Relaxed point defects in Ga3AlO6 (P-1)

Each is one defect in a periodic cell, named by the atoms that it adds and removes. Nearby atoms may have rearranged, and its site needn't be the most stable one. Unless it was free, the lattice is the bulk crystal's, which may come from another functional.

One interstitial Cu atom (Al10CuGa30O60, atomic moments summing to 0.7 μB), loosely relaxed in r2SCAN:
101
Lattice="4.5004 7.4543 5.6025 7.4972 -4.6652 5.5853 9.0047 -1.3901 -5.5928" pbc="T T T"
O 7.476 -1.023 -4.268
O 10.493 -1.087 -4.206
O 12.041 -2.56 -2.16
Ga 5.904 0.66 -1.77
Ga 9.057 0.737 -1.772
Ga 12.017 0.677 -1.65
O 4.421 -0.334 -1.428
O 7.494 -0.343 -1.413
O 10.495 -0.322 -1.416
O 13.479 -0.381 -1.297
Ga 10.471 -2.206 -1.085
Al 7.484 -2.202 -1.021
Al 13.471 -2.203 -0.987
Ga 12 3.868 -1.044
O 13.505 -4.016 -0.354
O 5.773 1.992 -0.423
O 9.202 2.063 -0.426
O 11.991 1.997 -0.326
Cu 7.504 1.012 0.077
O 6.023 -1.998 0.31
O 8.939 -2.04 0.322
O 12.002 -1.988 0.323
O 14.946 -2.041 0.347
O 13.534 4.063 0.343
O 10.469 4.021 0.367
Al 14.973 -3.865 0.951
Ga 11.97 -3.827 1.015
Al 4.458 2.156 1.006
Al 10.519 2.172 0.994
Ga 13.511 2.202 1.076
O 4.485 0.324 1.346
O 10.463 0.34 1.338
O 13.524 0.303 1.405
Ga 11.983 -0.655 1.646
Ga 7.5 2.655 1.552
Ga 13.464 5.393 1.647
Ga 5.928 -0.772 1.715
Ga 9.059 -0.813 1.724
Ga 2.991 -0.721 1.653
Ga 15.015 -0.739 1.683
Ga 10.513 5.356 1.656
O 7.504 0.146 1.759
O 10.399 -3.507 2.134
O 13.542 -3.464 2.106
O 16.423 -3.477 2.08
O 7.539 -3.484 2.155
O 3.038 2.528 2.172
O 11.944 2.527 2.159
O 15.061 2.564 2.191
O 5.812 2.587 2.278
O 9.181 2.61 2.298
O 11.913 -1.143 3.411
O 17.953 -1.126 3.415
O 7.409 4.876 3.391
O 10.546 4.933 3.44
O 13.408 4.91 3.415
O 5.88 -1.217 3.48
O 9.094 -1.225 3.502
O 15.069 -1.16 3.478
O 4.554 4.921 3.453
Ga 7.495 -3.998 3.916
Ga 10.436 -3.929 3.925
Ga 11.985 2.094 3.94
Ga 15.009 2.051 3.948
Ga 17.973 2.115 3.937
Ga 9.042 2.017 4.049
Ga 5.945 2.058 4.053
O 13.485 1.072 4.216
O 19.476 1.097 4.206
O 10.535 1.013 4.303
O 16.51 1.044 4.283
O 7.484 1.084 4.266
Ga 7.481 -0.826 4.522
Ga 13.473 -0.825 4.532
Ga 8.969 5.239 4.53
Al 10.514 -0.813 4.621
Al 16.531 -0.79 4.591
Al 5.99 5.263 4.598
O 7.44 -2.678 5.238
O 12.015 3.443 5.232
O 10.511 -2.637 5.262
O 6.031 3.446 5.277
O 8.943 3.398 5.286
O 14.932 3.392 5.256
O 9.034 -0.603 5.934
O 7.444 5.407 5.933
O 11.953 -0.665 5.961
O 15.042 -0.514 5.977
Ga 8.993 -2.473 6.612
Al 7.477 3.587 6.62
Al 13.454 3.602 6.577
Ga 10.487 3.594 6.65
O 7.465 1.75 6.949
O 13.422 1.786 6.916
O 10.491 1.71 6.983
O 16.525 1.754 6.991
Ga 8.965 0.724 7.242
Ga 11.982 0.673 7.257
Ga 14.96 0.886 7.256
O 8.923 3.958 7.752
O 13.489 2.432 9.847

One interstitial Cu atom (Al10CuGa30O60, charge +2, atomic moments summing to 0.9 μB), loosely relaxed in r2SCAN:
101
Lattice="4.5004 7.4543 5.6025 7.4972 -4.6652 5.5853 9.0047 -1.3901 -5.5928" pbc="T T T"
O 7.557 -1.04 -4.276
O 10.579 -1.208 -4.159
O 12.195 -2.759 -2.128
Ga 12.042 0.665 -1.675
Ga 6.063 0.65 -1.612
Ga 9.052 0.67 -1.646
O 10.554 -0.372 -1.433
O 4.533 -0.335 -1.415
O 7.575 -0.367 -1.347
Ga 10.538 -2.251 -1.046
Al 7.55 -2.199 -1.041
Al 13.565 -2.112 -0.901
Ga 12.038 3.901 -0.933
O 9.078 2.032 -0.36
O 11.97 1.996 -0.367
O 6.013 1.998 -0.326
O 13.594 -3.908 -0.184
O 8.992 -2.083 0.311
O 6.059 -2.015 0.299
O 12.062 -1.986 0.333
O 13.537 4.062 0.317
O 15.053 -2.025 0.36
O 10.48 4.031 0.376
Al 15.057 -3.853 1.044
Al 4.53 2.167 0.974
Al 10.5 2.164 1.01
Ga 13.515 2.166 1.028
Ga 12.043 -3.838 1.118
Ga 7.521 2.171 1.071
O 10.509 0.33 1.287
O 13.572 0.284 1.341
O 4.511 0.326 1.37
O 7.518 0.271 1.387
Ga 9.041 -0.743 1.605
Ga 12.021 -0.647 1.643
Ga 3.093 -0.817 1.681
Ga 6.01 -0.72 1.657
Ga 15.115 -0.68 1.652
Ga 13.509 5.335 1.681
Ga 10.545 5.399 1.654
O 10.442 -3.561 2.122
O 16.587 -3.489 2.129
O 5.942 2.55 2.138
O 11.961 2.514 2.118
O 3.014 2.568 2.127
O 15.077 2.575 2.102
O 13.631 -3.506 2.219
O 9.073 2.501 2.173
O 5.916 -1.284 3.434
O 9.095 -1.224 3.363
O 11.987 -1.179 3.393
O 15.148 -1.093 3.443
O 10.607 4.918 3.415
O 13.488 4.861 3.429
O 4.501 4.99 3.425
O 7.429 4.956 3.388
O 17.949 -1.065 3.518
Ga 7.454 -4.044 3.831
Ga 10.5 -4.041 3.881
Ga 9.035 1.979 3.944
Ga 6.015 2.08 3.899
Ga 12.014 2.058 3.891
Ga 15.044 2.079 3.872
Ga 17.943 2.655 3.906
O 16.666 1.157 4.091
O 4.529 1.031 4.218
O 7.486 1.027 4.177
O 10.552 0.995 4.24
O 13.543 1.073 4.159
Ga 7.538 -0.869 4.493
Al 10.542 -0.852 4.527
Ga 13.529 -0.814 4.512
Ga 9.02 5.236 4.475
Al 5.997 5.281 4.533
Al 16.494 -0.787 4.692
O 7.44 -2.769 5.215
O 10.624 -2.727 5.194
O 6.026 3.446 5.17
O 8.969 3.387 5.185
O 12.063 3.412 5.178
O 15.002 3.359 5.238
O 9.073 -0.825 5.73
O 11.965 -0.68 5.912
O 15.079 -0.594 5.922
O 7.485 5.396 5.899
Ga 9.048 -2.737 6.392
Al 7.442 3.598 6.443
Ga 10.584 3.57 6.471
Al 13.517 3.55 6.554
O 13.447 1.722 6.873
O 16.524 1.708 6.919
O 7.548 1.798 6.905
O 10.413 1.683 6.956
Ga 11.946 0.679 7.198
Ga 14.972 0.759 7.208
Cu 9.047 -0.495 7.489
O 8.952 3.875 7.662
O 12.06 3.91 7.687
Ga 8.962 1.946 8.119
O 10.298 2.576 9.627
O 13.472 2.452 9.86

One interstitial P atom (Al10Ga30O60P, charge -3), loosely relaxed in r2SCAN:
101
Lattice="4.5004 7.4543 5.6025 7.4972 -4.6652 5.5853 9.0047 -1.3901 -5.5928" pbc="T T T"
O 7.399 -1.095 -4.325
O 12.04 -2.473 -2.166
Ga 11.979 0.624 -1.653
Ga 8.956 0.733 -1.677
Ga 6.001 0.592 -1.597
O 7.529 -0.399 -1.502
O 10.432 -0.312 -1.381
O 4.458 -0.335 -1.321
O 13.496 -0.325 -1.293
Ga 11.933 3.899 -1.195
Ga 10.464 -2.234 -1.077
Al 7.514 -2.187 -1
Al 13.45 -2.199 -0.954
O 13.399 -4.086 -0.365
O 11.954 2.015 -0.407
O 9.037 2.057 -0.363
O 5.997 1.971 -0.327
O 10.532 4.046 0.157
O 6.004 -2.071 0.308
O 9.008 -2.142 0.303
O 11.904 -2.016 0.321
O 13.518 4.117 0.299
O 14.507 -2.179 0.525
Al 10.554 2.25 0.923
Ga 11.957 -3.955 1.018
Al 14.851 -3.891 1.04
O 7.523 -0.102 0.953
Al 4.453 2.206 0.954
Ga 13.538 2.26 1.019
Ga 7.481 2.23 1.052
O 10.48 0.396 1.331
O 1.468 0.323 1.352
O 4.568 0.359 1.372
O 13.548 0.373 1.351
Ga 15.116 -0.665 1.454
Ga 9.061 -0.793 1.619
Ga 3.022 -0.621 1.649
Ga 12.03 -0.633 1.568
Ga 13.434 5.414 1.637
Ga 5.997 -0.789 1.685
Ga 10.442 5.186 1.655
O 16.465 0.692 1.772
O 10.4 -3.625 2.099
O 16.371 -3.536 2.112
O 12.003 2.585 2.095
O 5.598 3.012 2.106
O 9.429 3.065 2.109
O 13.429 -3.676 2.221
O 3.023 2.401 2.165
O 15.025 2.765 2.185
P 7.502 1.17 3.07
O 11.967 -1.166 3.319
O 15.075 -1.154 3.333
O 17.899 -1.154 3.254
O 9.153 -1.314 3.399
O 13.42 4.905 3.398
O 4.522 5.014 3.428
O 5.858 -1.285 3.464
O 7.393 4.945 3.454
O 10.58 4.963 3.478
Ga 5.838 2.328 3.84
Ga 9.17 2.301 3.805
Ga 10.484 -3.971 3.884
Ga 7.495 -3.934 3.902
Ga 15.045 2.035 3.86
Ga 12.035 2.095 3.873
Ga 17.947 2.104 3.884
O 13.524 1.069 4.12
O 10.546 1.078 4.185
O 16.507 1.052 4.345
Ga 7.513 -0.826 4.402
Ga 13.527 -0.834 4.431
Al 10.563 -0.808 4.54
Al 16.513 -0.798 4.456
Ga 8.986 5.253 4.546
Al 5.961 5.342 4.601
O 10.648 -2.69 5.178
O 7.436 -2.608 5.233
O 14.948 3.328 5.216
O 12.045 3.409 5.201
O 8.938 3.419 5.289
O 6.001 3.529 5.268
O 7.444 0.55 5.641
O 11.997 -0.624 5.752
O 15.03 -0.634 5.861
O 9.429 -0.733 5.991
O 7.442 5.481 5.953
Al 13.477 3.5 6.54
Ga 8.963 -2.435 6.635
Ga 10.483 3.557 6.642
Al 7.479 3.713 6.654
O 10.47 1.683 6.932
O 13.434 1.671 6.877
Ga 8.83 0.77 6.991
O 16.457 1.598 7.024
Ga 11.959 0.569 7.182
Ga 14.92 0.636 7.233
O 12.063 3.932 7.717
O 8.966 4.115 7.753
O 10.476 2.534 9.704
O 13.479 2.49 9.846

One interstitial P atom (Al10Ga30O60P, charge -1), loosely relaxed in r2SCAN:
101
Lattice="4.5004 7.4543 5.6025 7.4972 -4.6652 5.5853 9.0047 -1.3901 -5.5928" pbc="T T T"
O 7.469 -1.064 -4.258
O 10.485 -1.156 -4.168
O 12.074 -2.524 -2.155
Ga 6.051 0.605 -1.7
Ga 8.998 0.707 -1.664
O 4.516 -0.334 -1.396
O 7.537 -0.391 -1.335
Ga 11.993 0.515 -1.269
O 10.408 -0.393 -1.214
O 13.576 -0.417 -1.21
Ga 12.003 3.822 -1.161
Ga 10.478 -2.263 -1.066
Al 7.516 -2.217 -0.996
Al 13.527 -2.236 -0.995
O 13.523 -4.045 -0.372
O 6.056 1.951 -0.415
O 9.056 2.038 -0.346
O 11.963 2.052 -0.232
O 6.048 -2.025 0.336
O 12.042 -2.025 0.333
O 8.941 -2.091 0.358
O 14.957 -2.09 0.352
O 10.432 4.011 0.41
O 13.564 4.043 0.375
Al 4.673 2.102 0.805
Ga 11.981 -3.894 1.026
Al 14.938 -3.899 0.984
Ga 7.584 2.168 1.044
Al 10.519 2.228 1.055
Ga 13.517 2.223 1.093
O 4.521 0.296 1.282
O 10.531 0.364 1.34
O 7.543 0.272 1.358
O 13.522 0.312 1.389
Ga 3.023 -0.732 1.647
Ga 6.022 -0.702 1.649
Ga 9.063 -0.727 1.614
Ga 12.012 -0.696 1.647
Ga 15.038 -0.725 1.631
Ga 10.497 5.335 1.68
Ga 13.449 5.343 1.674
O 10.425 -3.545 2.111
O 13.522 -3.54 2.141
O 6.023 2.497 2.097
O 16.314 -3.536 2.155
O 9.089 2.524 2.199
O 15.092 2.533 2.167
O 11.952 2.568 2.205
P 3.034 2.647 2.264
O 5.939 -1.183 3.412
O 9.066 -1.178 3.382
O 11.949 -1.18 3.381
O 15.054 -1.114 3.43
O 7.459 4.915 3.438
O 13.427 4.857 3.436
O 17.795 -0.937 3.501
O 10.577 4.9 3.459
O 4.713 5.102 3.512
Ga 7.537 -4.077 3.92
Ga 10.528 -3.96 3.88
Ga 17.975 2.047 3.933
Ga 5.953 2.117 3.896
Ga 14.997 2.069 3.929
Ga 9 2.03 3.966
Ga 11.965 2.09 3.969
O 10.504 1.009 4.246
O 7.455 1.081 4.151
O 13.484 1.093 4.174
O 19.493 1.071 4.227
O 16.466 1.099 4.36
Ga 7.498 -0.807 4.5
Al 10.505 -0.829 4.548
Ga 13.499 -0.796 4.493
Ga 9.009 5.232 4.535
Al 16.461 -0.745 4.649
Al 6.063 5.295 4.653
O 10.611 -2.627 5.13
O 7.412 -2.719 5.222
O 6.039 3.427 5.235
O 8.947 3.389 5.246
O 12.041 3.429 5.25
O 14.952 3.383 5.252
O 12.07 -0.662 5.831
O 8.945 -0.604 5.8
O 15.045 -0.62 5.937
O 7.484 5.383 5.959
Ga 8.818 -2.549 6.542
Al 7.503 3.538 6.583
Al 13.468 3.554 6.598
Ga 10.5 3.602 6.663
O 7.506 1.711 6.886
O 13.469 1.723 6.893
O 10.506 1.771 6.899
O 16.488 1.69 7.024
Ga 9.03 0.675 7.243
Ga 11.967 0.651 7.242
Ga 14.951 0.708 7.251
O 10.495 -0.442 7.806
O 8.919 3.926 7.759
O 12.068 3.92 7.781
O 13.578 2.478 9.937

One interstitial P atom (Al10Ga30O60P, charge +1), loosely relaxed in r2SCAN:
101
Lattice="4.5004 7.4543 5.6025 7.4972 -4.6652 5.5853 9.0047 -1.3901 -5.5928" pbc="T T T"
O 7.461 -1.075 -4.304
O 10.499 -1.041 -4.108
O 12.055 -2.554 -2.169
Ga 6.02 0.648 -1.686
Ga 8.935 0.623 -1.666
O 4.491 -0.288 -1.356
O 7.466 -0.409 -1.314
O 13.471 -0.345 -1.326
O 10.324 -0.492 -1.183
Ga 10.46 -2.344 -1.071
Ga 11.863 0.481 -1.118
Al 7.49 -2.233 -0.988
Al 13.494 -2.199 -1.026
Ga 12.144 3.904 -0.912
O 13.514 -4.03 -0.38
O 6.027 1.996 -0.386
O 9.108 2.031 -0.409
O 12.047 2.058 -0.152
O 14.938 -2.062 0.306
O 6.019 -2.004 0.342
O 12.036 -2.028 0.323
O 10.486 4.003 0.27
O 8.927 -2.139 0.371
O 13.599 4.091 0.426
Al 4.651 2.26 0.907
Al 14.902 -3.89 0.972
Ga 7.587 2.16 1.03
Ga 11.969 -3.898 1.051
Al 10.559 2.205 1.07
Ga 13.545 2.213 1.161
O 7.557 0.281 1.348
O 10.547 0.35 1.322
O 13.514 0.282 1.39
O 4.48 0.453 1.356
Ga 9.061 -0.753 1.588
Ga 15.017 -0.755 1.624
Ga 5.979 -0.621 1.607
Ga 3.021 -0.658 1.657
Ga 12.007 -0.737 1.67
Ga 10.509 5.316 1.659
Ga 13.474 5.421 1.717
O 13.497 -3.529 2.141
O 6.088 2.551 2.102
O 9.112 2.568 2.143
O 10.423 -3.557 2.157
O 16.231 -3.561 2.165
O 15.115 2.537 2.199
O 11.958 2.595 2.228
O 3.802 3.204 2.272
P 2.304 3.087 2.675
O 18.252 -1.469 3.107
O 9.07 -1.181 3.371
O 11.934 -1.232 3.401
O 15.111 -1.155 3.42
O 5.902 -1.131 3.371
O 13.397 4.838 3.44
O 10.548 4.887 3.442
O 7.458 4.934 3.458
O 4.651 5.148 3.527
Ga 7.525 -4.078 3.925
Ga 15.066 1.99 3.944
Ga 8.993 2.078 3.907
Ga 17.996 2.106 3.922
Ga 5.919 2.163 3.898
Ga 10.514 -3.892 3.957
Ga 11.989 2.092 3.984
O 13.512 1.071 4.14
O 16.58 0.947 4.202
O 10.495 1.045 4.212
O 7.44 1.127 4.153
O 19.467 1.06 4.2
Ga 7.469 -0.774 4.424
Al 10.503 -0.777 4.531
Ga 13.513 -0.803 4.481
Ga 9.011 5.264 4.554
Al 16.436 -0.813 4.681
Al 6.073 5.32 4.657
O 7.399 -2.673 5.194
O 10.544 -2.565 5.306
O 14.979 3.317 5.263
O 8.953 3.378 5.257
O 12.02 3.415 5.276
O 6.032 3.464 5.251
O 8.979 -0.526 5.746
O 12.06 -0.583 5.79
O 15.065 -0.616 5.927
O 7.49 5.43 5.981
Ga 8.804 -2.495 6.468
Al 13.469 3.531 6.633
Al 7.499 3.595 6.584
Ga 10.518 3.593 6.657
O 10.571 1.689 6.941
O 13.491 1.699 6.909
O 16.507 1.658 6.949
O 7.459 1.75 6.92
Ga 8.998 0.834 6.978
Ga 12.037 0.597 7.272
Ga 14.98 0.698 7.27
O 8.947 3.893 7.736
O 12.055 3.89 7.789
O 13.57 2.513 9.989

One interstitial P atom (Al10Ga30O60P, charge +3), loosely relaxed in r2SCAN:
101
Lattice="4.5004 7.4543 5.6025 7.4972 -4.6652 5.5853 9.0047 -1.3901 -5.5928" pbc="T T T"
O 7.487 -1.044 -4.249
O 12.101 -2.565 -2.179
O 8.957 -2.55 -2.145
Ga 6.003 0.63 -1.654
Ga 8.991 0.696 -1.691
Ga 12.007 0.711 -1.69
O 4.466 -0.385 -1.409
O 10.506 -0.299 -1.428
O 13.464 -0.365 -1.313
O 7.516 -0.342 -1.297
Ga 10.549 -2.184 -1.092
Al 7.563 -2.169 -0.977
Al 13.511 -2.218 -1.003
Ga 11.915 3.876 -0.949
O 9.061 2.054 -0.396
O 13.553 -4.03 -0.339
O 5.96 1.974 -0.295
O 11.961 2.01 -0.325
O 8.975 -1.982 0.345
O 12.066 -1.993 0.287
O 14.97 -2.043 0.335
O 6.093 -1.981 0.416
O 10.436 4.029 0.374
O 13.535 4.078 0.436
Al 4.355 2.131 0.842
Ga 7.615 2.175 0.906
Al 14.986 -3.874 1
Al 10.502 2.194 0.99
Ga 12.036 -3.81 1.059
Ga 13.524 2.197 1.121
O 4.514 0.378 1.317
O 10.491 0.386 1.297
O 1.522 0.3 1.364
O 13.558 0.316 1.411
O 7.489 0.385 1.426
Ga 11.995 -0.641 1.543
Ga 15.066 -0.735 1.647
Ga 9.011 -0.645 1.632
Ga 3.041 -0.668 1.677
Ga 6 -0.634 1.709
Ga 10.548 5.329 1.72
Ga 13.489 5.44 1.72
O 16.431 -3.505 2.132
O 3.057 2.555 2.115
O 9.049 2.566 2.149
O 11.936 2.592 2.126
O 7.607 -3.468 2.2
O 13.577 -3.493 2.19
O 10.485 -3.447 2.153
O 15.086 2.523 2.227
O 5.747 2.697 2.407
P 5.564 4.274 2.554
O 6.977 4.755 3.167
O 11.908 -1.19 3.277
O 5.939 -1.145 3.442
O 9.029 -1.133 3.387
O 15.06 -1.148 3.429
O 17.959 -1.133 3.416
O 10.587 4.896 3.502
O 4.627 4.661 3.721
Ga 7.514 -4.014 3.942
Ga 10.455 -4.027 3.874
Ga 9.022 2.083 3.922
Ga 11.951 2.214 3.884
Ga 14.974 2.083 3.995
Ga 17.981 2.077 3.978
O 7.521 1.064 4.191
O 10.531 1.072 4.26
O 13.397 1.098 4.346
O 16.474 1.054 4.326
Ga 5.984 1.965 4.25
Ga 13.436 -0.886 4.363
Ga 7.504 -0.839 4.541
Al 10.472 -0.837 4.451
Al 16.505 -0.779 4.545
Ga 9.166 5.281 4.749
Al 5.998 5.339 4.916
O 10.48 -2.693 5.158
O 8.931 3.429 5.231
O 7.454 -2.691 5.251
O 12.038 3.47 5.269
O 15.006 3.451 5.256
O 6.101 3.436 5.367
O 11.881 -0.763 5.686
O 9.054 -0.629 5.883
O 15.006 -0.627 5.913
O 7.521 5.426 5.955
Ga 12.167 0.895 6.444
Ga 8.966 -2.471 6.614
Al 13.55 3.734 6.616
Al 7.536 3.523 6.672
Ga 10.571 3.59 6.735
O 7.556 1.694 6.925
O 13.608 1.956 6.853
Ga 15.049 0.855 7.013
O 10.617 1.685 6.977
O 16.579 1.744 7.065
Ga 9.083 0.676 7.222
O 8.978 3.888 7.774
O 10.503 2.433 9.785
O 13.491 2.362 9.84

One interstitial P atom (Al10Ga30O60P, charge +5), loosely relaxed in r2SCAN:
101
Lattice="4.5004 7.4543 5.6025 7.4972 -4.6652 5.5853 9.0047 -1.3901 -5.5928" pbc="T T T"
O 7.579 -1.069 -4.304
O 8.993 -2.48 -2.211
O 12.063 -2.429 -2.023
Ga 12 0.663 -1.678
Ga 5.885 0.657 -1.605
Ga 8.918 0.734 -1.627
O 10.45 -0.262 -1.411
O 7.426 -0.313 -1.29
O 13.502 -0.324 -1.27
O 4.238 -0.276 -1.188
Al 7.532 -2.135 -1.032
Ga 10.469 -2.125 -0.982
Ga 12.012 3.846 -1.05
Al 13.524 -2.148 -0.938
O 13.546 -4.039 -0.356
O 5.849 2.021 -0.316
O 9.013 2.049 -0.316
O 12.008 1.999 -0.349
P 3.001 0.004 0
O 14.95 -2.101 0.349
O 5.976 -2.003 0.349
O 8.956 -2.009 0.348
O 10.492 4.022 0.325
O 13.657 4.051 0.326
O 12.039 -1.984 0.395
Ga 12.034 -3.92 0.976
Al 14.97 -3.913 1.024
Al 10.497 2.231 0.987
Ga 13.495 2.2 0.991
Ga 7.493 2.227 1.059
Al 4.491 2.252 1.061
O 1.763 0.282 1.191
O 4.231 0.317 1.174
O 16.482 0.127 1.368
O 7.418 0.337 1.424
O 10.471 0.408 1.358
O 13.562 0.332 1.463
Ga 5.852 -0.621 1.609
Ga 8.958 -0.612 1.572
Ga 11.986 -0.58 1.609
Ga 10.589 5.337 1.635
Ga 13.621 5.415 1.615
Ga 14.962 -0.857 1.719
O 10.439 -3.622 2.017
O 9.049 2.619 2.142
O 11.983 2.618 2.1
O 13.511 -3.567 2.203
O 16.412 -3.52 2.156
O 5.902 2.503 2.175
O 3.041 2.601 2.15
O 15.24 2.596 2.159
Ga 10.465 -2.626 3.429
O 9.183 -1.185 3.417
O 11.757 -1.19 3.436
O 5.882 -1.098 3.387
O 10.593 4.925 3.437
O 4.599 4.963 3.428
O 15.02 -1.214 3.494
O 17.954 -1.213 3.452
O 7.459 4.862 3.45
Ga 5.986 2.039 3.943
Ga 8.965 2.181 3.885
Ga 12.04 2.262 3.875
Ga 7.643 -4.038 3.975
Ga 15.015 1.986 3.988
Ga 18.041 2.022 4.018
O 13.441 1.071 4.129
O 16.53 0.998 4.235
O 7.535 1.064 4.214
O 10.521 1.279 4.227
Ga 7.447 -0.828 4.523
Al 6.01 5.213 4.541
Ga 9.048 5.225 4.466
Ga 13.51 -0.795 4.603
Al 16.506 -0.825 4.606
Al 10.502 -0.375 4.691
O 7.523 -2.656 5.234
O 14.963 3.391 5.2
O 12.054 3.506 5.244
O 10.519 -2.984 5.258
O 6.115 3.412 5.267
O 8.898 3.419 5.304
O 9.101 -0.623 5.882
O 11.884 -0.616 5.921
O 14.997 -0.592 5.942
O 7.479 5.78 5.928
Al 7.498 3.171 6.495
Al 13.479 3.553 6.531
Ga 8.951 -2.429 6.719
Ga 10.55 3.624 6.663
O 13.502 1.728 6.861
O 10.463 1.732 6.974
O 16.555 1.67 7.004
Ga 12.012 0.757 7.245
Ga 9.033 0.614 7.302
Ga 15.004 0.744 7.271
O 12.116 3.892 7.799
O 8.81 3.983 7.767
Ga 7.52 5.424 7.757
O 10.576 2.462 9.763
O 13.766 2.48 10.012

One interstitial P atom (Al10Ga30O60P, charge -2, atomic moments summing to 0.6 μB), loosely relaxed in r2SCAN:
101
Lattice="4.5004 7.4543 5.6025 7.4972 -4.6652 5.5853 9.0047 -1.3901 -5.5928" pbc="T T T"
O 7.422 -1.091 -4.298
O 10.484 -1.097 -4.219
O 8.924 -2.511 -2.202
O 12.066 -2.508 -2.153
Ga 12.049 0.644 -1.652
Ga 6.006 0.627 -1.582
Ga 8.995 0.723 -1.624
O 4.465 -0.324 -1.353
O 10.496 -0.308 -1.376
O 13.548 -0.347 -1.295
O 7.535 -0.333 -1.235
Ga 11.927 3.92 -1.184
Ga 10.487 -2.222 -1.088
Al 7.512 -2.184 -1.028
Al 13.476 -2.193 -0.91
O 11.945 2.02 -0.398
O 9.05 2.113 -0.386
O 13.428 -4.057 -0.319
O 5.967 2.035 -0.349
O 6.004 -2.107 0.235
O 10.516 4.069 0.164
O 9.012 -2.141 0.283
O 11.982 -2 0.345
O 13.517 4.105 0.29
O 14.738 -2.168 0.488
Al 10.498 2.26 0.927
Ga 11.984 -3.912 1.048
Al 4.502 2.197 0.978
Ga 13.516 2.256 0.983
Ga 7.496 2.476 1.033
Al 14.917 -3.912 1.058
O 10.433 0.358 1.327
O 13.551 0.373 1.336
Ga 15.139 -0.599 1.433
O 4.581 0.288 1.384
O 7.463 -0.37 1.486
Ga 3.008 -0.658 1.65
Ga 12.023 -0.597 1.58
Ga 10.45 5.234 1.623
Ga 13.443 5.39 1.627
Ga 9.183 -0.988 1.711
Ga 5.778 -1.108 1.767
O 16.515 0.691 1.763
O 10.396 -3.566 2.11
O 11.957 2.56 2.078
O 5.673 3.031 2.128
O 9.326 3.055 2.118
O 13.494 -3.627 2.231
O 16.401 -3.587 2.166
O 3.062 2.437 2.164
O 15.019 2.736 2.156
P 7.471 0.951 2.593
O 17.911 -1.129 3.245
O 11.925 -1.148 3.326
O 15.07 -1.096 3.304
O 4.509 5.024 3.441
O 7.396 4.969 3.422
O 10.603 4.997 3.431
O 9.121 -1.345 3.5
O 5.877 -1.308 3.572
Ga 6.019 2.149 3.841
Ga 8.972 2.122 3.782
Ga 10.476 -3.958 3.908
Ga 7.491 -3.929 3.881
Ga 11.946 2.08 3.852
Ga 15.01 2.063 3.862
Ga 17.953 2.181 3.869
O 13.474 1.097 4.108
O 10.463 1.05 4.196
O 16.515 1.113 4.307
Ga 13.498 -0.803 4.389
Al 16.52 -0.745 4.416
Ga 8.993 5.233 4.475
Ga 7.493 -0.824 4.605
Al 10.525 -0.817 4.584
Al 5.963 5.318 4.577
O 10.621 -2.689 5.238
O 8.917 3.381 5.228
O 12.038 3.403 5.172
O 14.949 3.351 5.224
O 6.025 3.482 5.224
O 7.435 -2.669 5.283
O 7.425 0.877 5.355
O 11.929 -0.626 5.79
O 15.024 -0.506 5.8
O 7.44 5.472 5.923
O 9.197 -0.733 5.969
Ga 10.5 3.5 6.543
Al 13.475 3.501 6.521
Al 7.473 3.709 6.588
Ga 8.989 -2.491 6.672
O 10.491 1.659 6.913
O 13.421 1.697 6.873
Ga 8.851 0.804 7.005
O 16.472 1.656 7.019
Ga 11.984 0.554 7.212
Ga 14.928 0.723 7.227
O 12.048 3.939 7.688
O 9.01 4.192 7.706
O 10.454 2.559 9.69
O 13.472 2.488 9.833
